Relaxed crystal structures

CsTl3Cl4 (Im-3m), relaxed in r2SCAN+rVV10:
{"group": "Im-3m", "cell": {"a": 7.743}, "sites": [["Cs", "2a", 0, 0, 0], ["Tl", "6b", 0, 0.5, 0.5], ["Cl", "8c", 0.25, 0.25, 0.25]]}

CsTl4Cl5 (P4/m), relaxed in r2SCAN+rVV10:
{"group": "P4/m", "cell": {"a": 8.631, "c": 3.852}, "sites": [["Cs", "1a", 0, 0, 0], ["Tl", "4j", 0.4106, 0.7981, 0], ["Cl", "1d", 0.5, 0.5, 0.5], ["Cl", "4k", 0.3137, 0.1042, 0.5]]}

CsTl3Cl4 (I4mm), relaxed in r2SCAN+rVV10:
{"group": "I4mm", "cell": {"a": 7.747, "c": 7.888}, "sites": [["Cs", "2a", 0, 0, 0], ["Tl", "2a", 0, 0, 0.4964], ["Tl", "4b", 0, 0.5, 0.0748], ["Cl", "8c", 0.2427, 0.2427, 0.2733]]}

CsTl2InCl4 (I4mm), relaxed in r2SCAN+rVV10:
{"group": "I4mm", "cell": {"a": 7.735, "c": 8.004}, "sites": [["Cs", "2a", 0, 0, 0], ["In", "2a", 0, 0, 0.4952], ["Tl", "4b", 0, 0.5, 0.1065], ["Cl", "8c", 0.2315, 0.2315, 0.3017]]}

CsKTl2Cl4 (I4mm), relaxed in r2SCAN+rVV10:
{"group": "I4mm", "cell": {"a": 7.745, "c": 7.833}, "sites": [["Cs", "2a", 0, 0, 0], ["K", "2a", 0, 0, 0.4976], ["Tl", "4b", 0, 0.5, 0.058], ["Cl", "8c", 0.2488, 0.2488, 0.2573]]}

CsKTl2Cl4 (I4mm), relaxed in r2SCAN:
{"group": "I4mm", "cell": {"a": 7.844, "c": 8.053}, "sites": [["Cs", "2a", 0, 0, 0], ["K", "2a", 0, 0, 0.4937], ["Tl", "4b", 0, 0.5, 0.0827], ["Cl", "8c", 0.2481, 0.2481, 0.2609]]}
